Relaxed structures from a DFT study of C at the asymmetric 22° grain boundary (10 -9 -1 7)/(5 -11 6 7) in hcp Ru

They can include metastable forms and reference structures, such as a clean host or a free molecule. Learned potentials proposed many of the starting structures, and made any amorphous part.

A form of the boundary (C16Ru270), relaxed in r2SCAN:
286
Lattice="8.3278 0 -0.0035 3.4715 14.2352 0.0077 1.482 -2.0771 31.7953" pbc="T T T"
Ru 4.692 6.584 0.11
Ru 4.908 9.224 0.128
Ru 2.512 8.144 0.314
Ru 2.733 10.792 0.316
Ru 8.648 9.701 0.509
Ru 8.854 12.337 0.554
Ru 6.44 11.278 0.762
Ru 6.642 13.914 0.822
Ru 4.243 12.853 1.011
Ru 0.981 1.234 1.085
Ru 6.907 0.174 1.199
Ru 7.118 2.788 1.302
Ru 4.71 1.731 1.489
Ru 4.908 4.359 1.497
Ru 2.498 3.273 1.739
Ru 2.734 5.921 1.76
Ru 8.651 4.837 1.942
Ru 8.861 7.485 1.936
Ru 6.448 6.418 2.113
Ru 6.685 9.042 2.144
Ru 4.268 7.995 2.376
Ru 4.457 10.646 2.4
Ru 10.397 9.548 2.554
Ru 10.622 12.173 2.606
Ru 8.229 11.089 2.776
Ru 8.394 13.721 2.82
Ru 6.013 12.682 3.074
Ru 2.753 1.068 3.168
Ru 0.341 -0.027 3.402
Ru 8.877 2.61 3.456
Ru 6.655 4.217 3.485
Ru 6.464 1.51 3.553
Ru 4.263 3.102 3.741
Ru 4.5 5.718 3.786
C 10.18 13.706 3.884
Ru 2.076 4.689 4.001
Ru 2.258 7.346 3.994
Ru 8.156 6.255 4.176
Ru 8.47 8.904 4.187
Ru 6.221 10.428 4.336
Ru 6.045 7.747 4.407
Ru 3.829 9.351 4.613
Ru 4.125 11.974 4.792
Ru 10.021 10.971 4.893
Ru 7.814 12.413 4.991
Ru 4.468 0.825 5.209
Ru 2.107 -0.195 5.435
Ru 2.278 2.408 5.478
Ru 8.37 4.094 5.533
Ru 6.054 3.046 5.672
C 7.418 9.682 5.809
Ru 10.165 13.608 5.833
Ru 3.824 4.477 6.023
Ru 4.023 7.109 5.962
Ru 8.212 1.451 6.15
Ru 6.244 5.667 6.104
Ru 9.882 6.201 6.191
Ru 10.331 8.784 6.397
Ru 5.58 9.175 6.494
Ru 7.886 7.814 6.551
C 10.112 11.727 6.699
Ru 5.958 11.772 6.674
Ru 8.432 10.636 7.209
Ru 3.589 10.819 7.24
Ru 7.937 13.363 7.246
C 1.336 1.989 7.367
C 5.153 3.606 7.411
Ru 1.522 4.048 7.506
Ru 5.307 1.51 7.606
Ru 4.213 13.405 7.623
C 5.178 6.648 7.717
Ru 7.239 3.262 7.996
Ru 2.784 0.848 8.145
Ru 3.271 5.868 8.079
Ru 3.871 8.383 8.305
Ru 8.005 5.771 8.366
C 7.808 7.848 8.504
Ru 10.178 12.555 8.485
Ru 3.594 3.314 8.731
Ru 5.791 10.175 8.811
Ru 7.401 0.817 8.908
Ru 9.835 7.533 8.918
C 7.654 11.027 8.965
Ru 5.552 5.02 9.068
Ru 6.432 12.672 9.206
Ru 10.465 10.045 9.352
Ru 9.397 2.488 9.46
Ru 6.076 7.544 9.532
Ru 5.039 0.015 9.715
Ru 4.051 11.764 9.846
Ru 10.016 5.04 9.925
Ru 8.019 9.251 10.039
Ru 5.699 2.527 10.1
Ru 1.249 0.042 10.274
Ru 3.656 6.754 10.414
Ru 7.628 4.215 10.555
Ru 8.675 11.776 10.556
Ru 3.261 1.708 10.791
Ru 4.298 9.289 10.764
Ru 8.268 6.727 10.955
Ru 10.656 13.471 11.034
Ru 3.93 4.231 11.179
Ru 6.258 10.959 11.297
Ru 7.859 1.746 11.438
Ru 10.229 8.44 11.46
Ru 3.459 -0.74 11.7
Ru 5.873 5.942 11.672
Ru 10.869 10.978 11.85
Ru 9.836 3.428 11.954
Ru 6.506 8.461 12.107
Ru 5.443 0.942 12.185
Ru 10.477 5.971 12.38
Ru 4.517 12.67 12.382
Ru 6.099 3.474 12.583
Ru 8.47 10.153 12.62
Ru 1.714 0.952 12.807
Ru 4.116 7.678 12.861
Ru 9.125 12.692 13.05
Ru 8.065 5.153 13.069
Ru 3.69 2.651 13.293
Ru 4.754 10.194 13.274
Ru 7.634 0.146 13.527
Ru 8.71 7.679 13.474
Ru 4.336 5.179 13.713
Ru 6.722 11.88 13.765
Ru 8.285 2.679 13.947
Ru 10.678 9.374 13.971
Ru 3.906 0.174 14.187
Ru 6.302 6.863 14.197
Ru 10.254 4.363 14.438
Ru 11.329 11.9 14.397
Ru 6.946 9.389 14.619
Ru 5.879 1.866 14.673
Ru 1.502 -0.642 14.895
Ru 10.902 6.892 14.852
Ru 6.531 4.39 15.083
Ru 8.918 11.078 15.112
Ru 2.154 1.883 15.309
Ru 4.542 8.579 15.351
Ru 6.102 -0.623 15.532
Ru 8.495 6.08 15.575
Ru 4.123 3.576 15.807
Ru 5.195 11.106 15.767
Ru 8.073 1.072 16.031
Ru 9.145 8.602 15.99
Ru 4.773 6.099 16.222
Ru 7.166 12.801 16.266
Ru 8.726 3.599 16.447
Ru 11.114 10.296 16.488
Ru 4.35 1.101 16.685
Ru 6.737 7.789 16.714
Ru 2.366 5.287 16.946
Ru 11.766 12.821 16.902
Ru 7.389 10.313 17.124
Ru 6.322 2.79 17.178
Ru 1.939 0.279 17.401
Ru 3.014 7.816 17.36
Ru 6.966 5.315 17.6
Ru 9.362 12.005 17.611
Ru 2.59 2.804 17.826
Ru 4.982 9.5 17.851
Ru 6.546 0.299 18.032
Ru 8.932 7 18.084
Ru 4.558 4.5 18.324
Ru 5.633 12.033 18.27
Ru 8.514 1.984 18.524
Ru 9.578 9.527 18.504
Ru 4.143 -0.514 18.748
Ru 5.203 7.026 18.728
Ru 9.152 4.5 18.937
Ru 11.554 11.227 18.99
Ru 4.797 2.026 19.177
Ru 7.169 8.705 19.214
Ru 8.751 -0.491 19.415
Ru 2.79 6.208 19.418
Ru 7.825 11.236 19.612
Ru 6.762 3.718 19.69
Ru 3.432 8.751 19.843
Ru 2.398 1.201 19.947
Ru 7.395 6.237 20.125
Ru 9.809 12.919 20.097
Ru 3.039 3.739 20.338
Ru 5.409 10.433 20.359
Ru 7.01 1.219 20.501
Ru 9.338 7.948 20.618
Ru 2.612 -1.293 20.763
Ru 5 5.451 20.842
Ru 8.97 2.89 21.033
Ru 10.006 10.47 21.006
Ru 4.592 0.402 21.241
Ru 5.64 7.963 21.242
Ru 9.612 5.424 21.384
Ru 12.019 12.137 21.523
Ru 7.569 9.652 21.697
Ru 5.249 2.928 21.759
Ru 3.252 7.138 21.872
Ru 9.217 0.415 21.952
Ru 8.229 12.164 22.082
Ru 7.192 4.635 22.265
Ru 3.871 9.69 22.337
Ru 2.803 2.133 22.445
Ru 6.836 -0.493 22.591
Ru 7.716 7.159 22.729
C 5.614 1.152 22.833
Ru 3.433 4.646 22.879
Ru 5.867 11.361 22.89
Ru 7.477 2.004 22.987
Ru 9.674 8.864 23.066
Ru 3.09 -0.377 23.312
C 5.459 4.331 23.293
Ru 5.262 6.408 23.431
Ru 9.397 3.796 23.493
Ru 9.997 6.311 23.719
Ru 10.483 11.331 23.652
Ru 6.028 8.917 23.801
C 8.09 5.531 24.08
Ru 9.055 -1.226 24.174
Ru 7.961 10.669 24.191
Ru 11.746 8.131 24.291
C 8.114 8.573 24.386
C 11.932 10.19 24.43
Ru 5.331 -1.185 24.552
Ru 9.679 1.36 24.557
Ru 4.836 1.543 24.588
Ru 7.31 0.407 25.123
C 3.156 0.452 25.098
Ru 5.382 4.365 25.246
Ru 7.688 3.004 25.303
Ru 2.937 3.395 25.4
Ru 3.386 5.978 25.606
Ru 5.056 10.728 25.647
Ru 7.023 6.511 25.694
Ru 9.245 5.069 25.835
Ru 9.444 7.702 25.774
Ru 3.103 -1.429 25.964
C 5.85 2.496 25.988
Ru 7.214 9.133 26.126
Ru 4.898 8.085 26.264
Ru 10.99 9.771 26.319
Ru 11.161 12.373 26.362
Ru 8.8 11.353 26.588
Ru 5.454 -0.234 26.806
Ru 3.247 1.208 26.905
Ru 9.143 0.204 27.005
Ru 9.439 2.827 27.185
Ru 7.223 4.432 27.39
Ru 7.047 1.751 27.462
Ru 4.798 3.275 27.61
Ru 5.112 5.924 27.621
Ru 11.01 4.832 27.804
Ru 11.192 7.49 27.796
C 3.088 -1.527 27.914
Ru 8.768 6.46 28.011
Ru 9.005 9.076 28.056
Ru 6.804 10.669 28.244
Ru 6.613 7.962 28.312
Ru 4.391 9.569 28.342
Ru 12.927 12.205 28.395
Ru 10.514 11.11 28.63
Ru 7.255 -0.503 28.723
Ru 4.874 -1.542 28.977
Ru 5.039 1.09 29.022
Ru 2.646 0.006 29.191
Ru 2.871 2.631 29.244
Ru 8.811 1.533 29.397
Ru 9 4.184 29.421
Ru 6.583 3.137 29.653
Ru 6.82 5.76 29.685
Ru 4.407 4.693 29.861
Ru 4.616 7.341 29.856
Ru 10.533 6.258 30.037
Ru 10.77 8.906 30.059
Ru 8.36 7.82 30.3
Ru 8.558 10.448 30.308
Ru 6.15 9.39 30.496
Ru 6.361 12.004 30.598
Ru 12.287 10.945 30.712
Ru 9.025 -0.674 30.787
Ru 6.626 -1.735 30.976
Ru 6.828 0.901 31.035
Ru 4.414 -0.158 31.243
Ru 4.62 2.478 31.289
Ru 10.535 1.387 31.482
Ru 10.756 4.034 31.483
Ru 8.36 2.955 31.669
Ru 8.576 5.595 31.688

A form of the boundary (C16Ru270), relaxed in r2SCAN:
286
Lattice="8.3278 0 0.0055 3.4715 14.2352 0.0086 1.8288 -2.1479 31.8022" pbc="T T T"
Ru 4.691 6.592 0.108
Ru 4.906 9.218 0.143
Ru 2.5 8.147 0.319
Ru 2.713 10.791 0.352
Ru 8.648 9.697 0.522
Ru 8.856 12.337 0.57
Ru 6.451 11.27 0.768
Ru 6.653 13.908 0.825
Ru 4.232 12.849 1.01
Ru 0.984 1.24 1.056
Ru 6.91 0.152 1.237
Ru 7.131 2.799 1.277
Ru 4.723 1.728 1.473
Ru 4.905 4.354 1.485
Ru 2.494 3.288 1.722
Ru 2.73 5.928 1.771
Ru 8.655 4.854 1.948
Ru 8.851 7.483 1.946
Ru 6.447 6.411 2.108
Ru 6.688 9.036 2.151
Ru 4.266 7.979 2.391
Ru 4.459 10.617 2.368
Ru 10.378 9.52 2.587
Ru 10.618 12.165 2.673
Ru 8.244 11.073 2.789
Ru 8.421 13.736 2.816
Ru 2.741 1.063 3.117
Ru 6.013 12.678 3.054
Ru 0.368 -0.013 3.307
Ru 8.887 2.617 3.425
Ru 6.468 1.553 3.485
Ru 6.655 4.209 3.475
Ru 4.264 3.117 3.714
Ru 4.504 5.714 3.768
Ru 2.077 4.689 4.013
Ru 2.261 7.333 4.024
Ru 8.161 6.247 4.193
Ru 5.995 7.752 4.343
Ru 8.435 8.874 4.34
Ru 6.219 10.421 4.317
Ru 3.795 9.381 4.633
Ru 4.055 11.959 4.704
Ru 7.785 12.436 4.909
Ru 10.166 13.549 5.018
Ru 4.497 0.872 5.143
Ru 9.996 10.908 5.08
Ru 2.144 -0.242 5.371
Ru 2.288 2.438 5.421
Ru 8.399 4.095 5.549
Ru 6.076 3.076 5.694
C 7.466 9.834 5.885
Ru 3.881 4.466 5.993
Ru 3.985 7.088 5.951
C 12.033 13.478 5.973
C 6.295 1.08 6.071
Ru 8.316 1.277 6.136
Ru 6.298 5.769 6.177
Ru 9.805 6.239 6.257
Ru 5.587 9.152 6.448
Ru 10.369 8.764 6.546
C 9.738 12.085 6.648
Ru 6.105 11.701 6.697
Ru 7.856 7.994 6.954
Ru 3.701 10.799 7.196
Ru 8.168 13.363 7.211
C 1.492 1.981 7.319
C 5.263 3.733 7.44
C 5.87 7.326 7.436
Ru 1.661 4.037 7.492
Ru 8.404 10.665 7.508
Ru 5.354 1.547 7.726
Ru 4.398 13.347 7.783
Ru 7.435 3.243 8.016
Ru 3.445 5.804 8.079
Ru 2.904 0.853 8.191
Ru 4.069 8.361 8.318
C 9.041 8.923 8.267
Ru 8.14 5.725 8.388
Ru 10.307 12.488 8.498
Ru 3.711 3.321 8.777
Ru 5.968 10.105 8.793
Ru 7.553 0.782 8.949
Ru 5.726 4.972 9.041
Ru 10.075 7.411 8.986
Ru 6.677 12.579 9.167
Ru 10.64 10.012 9.364
Ru 9.568 2.451 9.464
Ru 6.304 7.517 9.451
Ru 5.206 -0.03 9.745
Ru 4.246 11.727 9.834
Ru 10.201 5 9.929
Ru 5.871 2.512 10.123
Ru 8.185 9.272 10.088
Ru 1.471 -0.007 10.295
Ru 3.899 6.721 10.385
Ru 7.807 4.199 10.558
Ru 8.864 11.758 10.561
Ru 3.441 1.672 10.795
Ru 4.497 9.249 10.767
Ru 8.442 6.717 10.942
Ru 10.856 13.431 11.052
Ru 4.108 4.2 11.207
Ru 6.474 10.936 11.26
Ru 8.035 1.717 11.441
Ru 10.435 8.394 11.492
Ru 3.645 -0.783 11.694
Ru 6.068 5.926 11.68
Ru 11.072 10.932 11.854
Ru 10.012 3.399 11.951
Ru 6.7 8.437 12.106
Ru 5.628 0.907 12.187
Ru 10.669 5.929 12.381
Ru 4.709 12.628 12.389
Ru 6.29 3.444 12.599
Ru 8.663 10.11 12.599
Ru 1.9 0.914 12.818
Ru 4.306 7.635 12.859
Ru 9.314 12.642 13.027
Ru 8.257 5.123 13.068
Ru 3.875 2.616 13.308
Ru 4.943 10.159 13.263
Ru 7.82 0.111 13.53
Ru 8.9 7.64 13.481
Ru 4.527 5.146 13.721
Ru 6.909 11.838 13.763
Ru 8.476 2.643 13.956
Ru 10.867 9.338 13.977
Ru 4.098 0.133 14.188
Ru 6.497 6.828 14.197
Ru 10.448 4.327 14.443
Ru 11.515 11.861 14.401
Ru 7.14 9.349 14.612
Ru 6.069 1.823 14.682
Ru 1.69 -0.684 14.9
Ru 11.093 6.856 14.856
Ru 6.722 4.351 15.086
Ru 9.11 11.044 15.114
Ru 2.343 1.845 15.312
Ru 4.733 8.543 15.349
Ru 6.293 -0.659 15.543
Ru 8.685 6.039 15.58
Ru 4.314 3.537 15.807
Ru 5.385 11.069 15.768
Ru 8.264 1.032 16.034
Ru 9.335 8.564 15.994
Ru 4.964 6.062 16.222
Ru 7.356 12.76 16.259
Ru 8.916 3.559 16.453
Ru 11.306 10.257 16.49
Ru 4.539 1.057 16.688
Ru 6.927 7.75 16.716
Ru 2.556 5.246 16.946
Ru 11.959 12.786 16.902
Ru 7.58 10.278 17.12
Ru 6.509 2.752 17.189
Ru 2.134 0.24 17.401
Ru 3.201 7.774 17.359
Ru 7.152 5.273 17.605
Ru 9.551 11.968 17.614
Ru 2.782 2.763 17.825
Ru 5.173 9.458 17.846
Ru 6.74 0.264 18.039
Ru 9.122 6.956 18.081
Ru 4.749 4.461 18.321
Ru 5.829 11.99 18.272
Ru 8.706 1.943 18.539
Ru 9.774 9.485 18.494
Ru 5.392 6.979 18.734
Ru 4.335 -0.541 18.774
Ru 9.343 4.466 18.943
Ru 11.749 11.187 18.984
Ru 4.986 1.991 19.202
Ru 7.359 8.658 19.203
Ru 8.94 -0.527 19.413
Ru 2.98 6.172 19.421
Ru 8.021 11.195 19.615
Ru 6.949 3.665 19.695
Ru 2.577 1.169 19.948
Ru 3.637 8.702 19.851
Ru 6.533 -1.351 20.099
Ru 7.581 6.175 20.122
Ru 3.214 3.708 20.31
Ru 5.614 10.384 20.361
Ru 7.175 1.165 20.541
Ru 9.541 7.902 20.594
Ru 2.793 -1.33 20.75
Ru 5.207 5.384 20.86
Ru 9.152 2.852 21.035
Ru 10.208 10.43 21.007
Ru 4.785 0.343 21.241
Ru 5.842 7.903 21.244
Ru 9.75 5.381 21.417
Ru 12.178 12.109 21.506
Ru 5.464 2.83 21.714
Ru 7.778 9.589 21.679
Ru 3.448 7.102 21.872
Ru 9.403 0.374 21.968
Ru 8.443 12.131 22.057
Ru 4.081 9.651 22.338
Ru 3.009 2.089 22.438
Ru 7.345 4.585 22.351
Ru 6.972 -0.478 22.635
Ru 3.574 4.691 22.816
Ru 7.923 7.129 22.761
Ru 6.096 11.32 22.852
Ru 7.681 1.996 23.009
Ru 9.938 8.78 23.025
Ru 3.342 -0.387 23.304
Ru 5.509 6.377 23.414
C 4.608 3.178 23.535
Ru 9.58 3.741 23.484
Ru 10.745 11.248 23.611
Ru 10.204 6.298 23.723
Ru 6.214 8.859 23.786
Ru 9.251 -1.245 24.019
Ru 8.295 10.554 24.076
Ru 5.245 1.436 24.294
Ru 11.988 8.065 24.31
C 7.779 4.775 24.365
C 8.386 8.369 24.362
C 12.157 10.12 24.483
Ru 5.481 -1.262 24.591
Ru 9.948 1.302 24.606
Ru 5.793 4.107 24.848
Ru 7.544 0.401 25.105
C 3.911 0.016 25.154
Ru 3.28 3.338 25.256
Ru 8.062 2.949 25.354
Ru 3.844 5.863 25.545
Ru 7.351 6.332 25.625
Ru 5.333 10.824 25.665
C 7.354 11.021 25.731
C 1.616 -1.376 25.828
Ru 9.768 7.636 25.809
C 6.183 2.268 25.917
Ru 9.664 5.014 25.851
Ru 7.573 9.025 26.108
Ru 5.25 8.007 26.253
Ru 11.361 9.663 26.381
Ru 11.505 12.344 26.431
Ru 3.653 1.193 26.722
Ru 9.152 11.229 26.659
Ru 3.483 -1.448 26.784
Ru 5.864 -0.335 26.893
Ru 9.594 0.142 27.098
Ru 9.854 2.72 27.169
Ru 7.43 1.681 27.485
Ru 5.214 3.228 27.462
Ru 7.654 4.349 27.459
Ru 5.488 5.854 27.609
Ru 11.388 4.769 27.778
Ru 11.572 7.412 27.789
Ru 9.145 6.388 28.034
Ru 9.385 8.984 28.088
Ru 6.994 7.893 28.327
Ru 7.181 10.549 28.316
Ru 4.762 9.484 28.377
Ru 13.281 12.114 28.495
Ru 7.636 -0.576 28.748
Ru 10.908 11.038 28.685
Ru 5.228 -1.634 28.986
Ru 5.405 1.028 29.013
Ru 3.031 -0.064 29.129
Ru 3.271 2.581 29.215
Ru 9.19 1.484 29.434
Ru 9.383 4.122 29.41
Ru 6.961 3.065 29.651
Ru 7.202 5.691 29.694
Ru 4.798 4.619 29.855
Ru 4.994 7.247 29.854
Ru 10.919 6.173 30.031
Ru 11.155 8.813 30.08
Ru 8.744 7.747 30.317
Ru 8.926 10.373 30.328
Ru 6.518 9.302 30.525
Ru 6.739 11.949 30.565
Ru 12.665 10.862 30.745
Ru 9.417 -0.747 30.792
Ru 6.996 -1.806 30.977
Ru 7.198 0.831 31.034
Ru 4.793 -0.236 31.232
Ru 5.001 2.405 31.28
Ru 10.936 1.311 31.45
Ru 11.149 3.955 31.483
Ru 8.743 2.883 31.658
Ru 8.958 5.509 31.694

A form of the boundary (C16Ru270), relaxed in r2SCAN:
286
Lattice="8.3278 0 0.0036 3.4715 14.2352 0.0137 1.6474 -2.0474 31.7902" pbc="T T T"
Ru 4.69 6.59 0.109
Ru 4.909 9.218 0.141
Ru 2.502 8.149 0.311
Ru 2.717 10.79 0.351
Ru 8.65 9.701 0.523
Ru 8.854 12.339 0.572
Ru 6.45 11.274 0.764
Ru 6.656 13.909 0.827
Ru 4.235 12.848 1.012
Ru 0.983 1.24 1.053
Ru 6.908 0.155 1.233
Ru 7.129 2.8 1.278
Ru 4.72 1.727 1.48
Ru 4.901 4.354 1.49
Ru 2.491 3.29 1.723
Ru 2.729 5.932 1.772
Ru 8.852 7.48 1.939
Ru 8.654 4.853 1.953
Ru 6.445 6.412 2.108
Ru 6.686 9.037 2.146
Ru 4.266 7.979 2.39
Ru 4.466 10.618 2.374
Ru 10.378 9.521 2.58
Ru 10.618 12.167 2.652
Ru 8.246 11.065 2.798
Ru 8.422 13.722 2.833
Ru 2.738 1.064 3.118
Ru 6.023 12.672 3.054
Ru 0.365 -0.007 3.295
Ru 8.886 2.62 3.43
Ru 6.467 1.557 3.488
Ru 6.646 4.207 3.47
Ru 4.257 3.113 3.721
Ru 4.503 5.714 3.775
Ru 2.078 4.692 4.016
Ru 2.256 7.337 4.024
Ru 8.156 6.245 4.178
Ru 5.984 7.763 4.341
Ru 8.433 8.85 4.338
Ru 6.216 10.411 4.33
Ru 3.794 9.383 4.635
Ru 4.08 11.979 4.693
Ru 10.031 10.926 4.971
Ru 7.774 12.409 4.958
Ru 10.164 13.551 5.021
Ru 4.494 0.856 5.141
Ru 2.124 -0.205 5.357
Ru 2.284 2.454 5.442
Ru 8.387 4.106 5.541
Ru 6.062 3.084 5.684
C 7.433 9.65 5.889
C 3.706 13.51 5.95
Ru 3.874 4.49 6.028
Ru 3.976 7.098 5.959
C 6.262 1.078 6.107
Ru 8.273 1.315 6.121
Ru 6.299 5.798 6.149
Ru 9.757 6.305 6.282
Ru 10.311 8.816 6.523
Ru 5.557 9.151 6.472
C 9.833 12.054 6.615
Ru 6.014 11.76 6.668
Ru 7.866 7.939 7.068
Ru 3.63 10.829 7.178
Ru 8.099 13.389 7.225
C 1.423 2.024 7.327
Ru 8.426 10.695 7.259
C 5.223 3.73 7.447
C 5.833 7.319 7.434
Ru 1.602 4.079 7.493
Ru 5.286 1.587 7.725
Ru 4.324 13.399 7.794
Ru 7.356 3.275 8.006
Ru 3.352 5.852 8.077
Ru 2.847 0.897 8.182
Ru 3.935 8.394 8.314
Ru 8.069 5.735 8.389
Ru 10.251 12.536 8.477
Ru 3.633 3.369 8.776
Ru 9.856 7.533 8.841
Ru 5.877 10.179 8.788
Ru 7.478 0.833 8.948
Ru 5.64 5.017 9.031
C 7.721 11.035 9.054
Ru 6.539 12.703 9.188
Ru 10.543 10.04 9.296
Ru 6.211 7.563 9.43
Ru 9.484 2.514 9.462
Ru 5.128 0.033 9.74
Ru 4.136 11.781 9.844
Ru 10.113 5.087 9.914
Ru 8.126 9.263 10.029
Ru 5.785 2.566 10.122
Ru 1.355 0.067 10.319
Ru 3.801 6.77 10.378
Ru 7.719 4.242 10.566
Ru 8.794 11.796 10.574
Ru 3.35 1.73 10.801
Ru 4.393 9.293 10.753
Ru 8.356 6.756 10.917
Ru 10.754 13.49 11.056
Ru 4.021 4.257 11.201
Ru 6.351 10.984 11.286
Ru 7.949 1.775 11.445
Ru 10.319 8.445 11.428
Ru 3.556 -0.717 11.708
Ru 5.97 5.981 11.66
Ru 10.964 10.986 11.842
Ru 9.923 3.461 11.945
Ru 6.605 8.486 12.087
Ru 5.538 0.968 12.194
Ru 10.575 5.994 12.365
Ru 4.62 12.68 12.384
Ru 6.19 3.502 12.601
Ru 8.562 10.158 12.594
Ru 1.809 0.973 12.822
Ru 4.212 7.696 12.846
Ru 8.161 5.176 13.06
Ru 9.222 12.708 13.052
Ru 3.782 2.676 13.308
Ru 4.849 10.208 13.261
Ru 7.731 0.172 13.534
Ru 8.805 7.691 13.46
Ru 4.43 5.204 13.715
Ru 6.818 11.895 13.759
Ru 8.381 2.704 13.953
Ru 10.77 9.388 13.953
Ru 4.002 0.194 14.191
Ru 6.402 6.884 14.184
Ru 10.352 4.386 14.437
Ru 11.422 11.915 14.388
Ru 7.044 9.402 14.605
Ru 5.976 1.886 14.683
Ru 10.998 6.911 14.846
Ru 1.596 -0.626 14.898
Ru 6.629 4.412 15.085
Ru 9.015 11.093 15.106
Ru 2.25 1.908 15.316
Ru 4.637 8.595 15.341
Ru 6.198 -0.603 15.534
Ru 8.591 6.097 15.573
Ru 4.219 3.597 15.811
Ru 5.291 11.122 15.757
Ru 8.17 1.093 16.034
Ru 9.241 8.618 15.981
Ru 4.869 6.118 16.218
Ru 7.262 12.819 16.258
Ru 8.823 3.62 16.45
Ru 11.211 10.307 16.475
Ru 4.446 1.122 16.685
Ru 6.832 7.803 16.706
Ru 2.462 5.304 16.945
Ru 11.864 12.841 16.893
Ru 7.485 10.329 17.109
Ru 6.416 2.813 17.187
Ru 2.038 0.3 17.403
Ru 3.109 7.829 17.354
Ru 7.059 5.331 17.607
Ru 9.459 12.021 17.6
Ru 2.69 2.827 17.838
Ru 5.079 9.511 17.838
Ru 6.642 0.32 18.032
Ru 9.03 7.011 18.077
Ru 4.655 4.524 18.331
Ru 5.73 12.043 18.257
Ru 8.611 2.007 18.53
Ru 9.679 9.539 18.483
Ru 4.238 -0.493 18.74
Ru 5.3 7.039 18.731
Ru 9.249 4.519 18.945
Ru 11.651 11.242 18.969
Ru 4.898 2.057 19.197
Ru 7.27 8.713 19.19
Ru 8.841 -0.465 19.407
Ru 2.885 6.221 19.426
Ru 7.923 11.247 19.597
Ru 6.855 3.729 19.704
Ru 3.537 8.754 19.846
Ru 2.496 1.229 19.949
Ru 7.49 6.234 20.131
Ru 9.904 12.932 20.083
Ru 5.511 10.44 20.346
Ru 3.142 3.77 20.363
Ru 7.109 1.231 20.505
Ru 9.44 7.958 20.59
Ru 2.706 -1.275 20.736
Ru 5.104 5.459 20.874
Ru 9.067 2.922 21.038
Ru 10.11 10.485 20.991
Ru 4.666 0.419 21.217
Ru 5.742 7.973 21.225
Ru 9.659 5.445 21.413
Ru 12.105 12.148 21.472
Ru 7.676 9.649 21.67
Ru 5.334 2.952 21.763
Ru 9.325 0.434 21.947
Ru 3.347 7.128 21.877
Ru 8.332 12.182 22.051
Ru 3.976 9.702 22.329
Ru 7.249 4.652 22.361
Ru 2.917 2.175 22.495
Ru 6.921 -0.488 22.603
C 5.74 1.18 22.738
Ru 7.82 7.198 22.76
Ru 5.982 11.382 22.843
Ru 7.583 2.036 23.003
Ru 3.604 4.682 22.95
Ru 9.827 8.846 23.015
Ru 3.21 -0.321 23.314
Ru 5.392 6.48 23.402
Ru 9.525 3.821 23.478
Ru 10.613 11.318 23.609
Ru 10.108 6.363 23.714
Ru 6.104 8.94 23.785
Ru 9.136 -1.184 23.997
Ru 8.175 10.628 24.067
Ru 11.859 8.136 24.298
C 8.237 8.485 24.344
C 7.627 4.896 24.357
Ru 5.034 1.52 24.532
C 12.037 10.191 24.464
Ru 5.361 -1.174 24.567
Ru 9.831 1.386 24.613
Ru 5.595 4.276 24.723
Ru 7.446 0.455 25.123
C 3.628 0.161 25.177
Ru 7.903 3.064 25.32
Ru 3.15 3.399 25.268
Ru 3.703 5.91 25.509
Ru 7.161 6.417 25.643
Ru 5.187 10.9 25.67
C 7.198 11.137 25.684
C 9.755 -1.295 25.841
Ru 9.484 5.117 25.832
Ru 9.587 7.725 25.763
C 6.028 2.565 25.902
Ru 7.398 9.131 26.107
Ru 5.074 8.109 26.25
Ru 11.176 9.761 26.349
Ru 11.336 12.42 26.434
Ru 8.966 11.359 26.65
Ru 3.296 -1.336 26.77
Ru 5.687 -0.194 26.833
Ru 3.43 1.289 26.82
Ru 9.38 0.236 27.098
Ru 9.667 2.832 27.156
Ru 7.245 1.804 27.462
Ru 5.027 3.365 27.453
Ru 7.476 4.452 27.45
Ru 5.304 5.97 27.614
Ru 11.204 4.878 27.768
Ru 11.383 7.523 27.776
Ru 8.957 6.501 28.016
Ru 9.203 9.102 28.07
Ru 6.814 8.008 28.321
Ru 6.994 10.658 28.303
Ru 4.575 9.595 28.361
Ru 13.095 12.222 28.496
Ru 7.437 -0.457 28.737
Ru 10.722 11.151 28.673
Ru 5.039 -1.507 28.958
Ru 5.215 1.15 28.993
Ru 2.842 0.048 29.139
Ru 3.083 2.695 29.211
Ru 8.994 1.597 29.418
Ru 9.194 4.236 29.401
Ru 6.775 3.178 29.645
Ru 7.016 5.803 29.683
Ru 4.806 7.362 29.839
Ru 4.609 4.735 29.852
Ru 10.731 6.283 30.019
Ru 10.969 8.925 30.068
Ru 8.56 7.861 30.302
Ru 8.74 10.488 30.311
Ru 6.331 9.416 30.513
Ru 6.552 12.06 30.558
Ru 12.478 10.975 30.739
Ru 9.225 -0.633 30.779
Ru 6.804 -1.694 30.964
Ru 7.011 0.941 31.027
Ru 4.606 -0.124 31.219
Ru 4.811 2.514 31.268
Ru 10.744 1.425 31.44
Ru 10.958 4.066 31.48
Ru 8.552 2.997 31.65
Ru 8.771 5.625 31.682
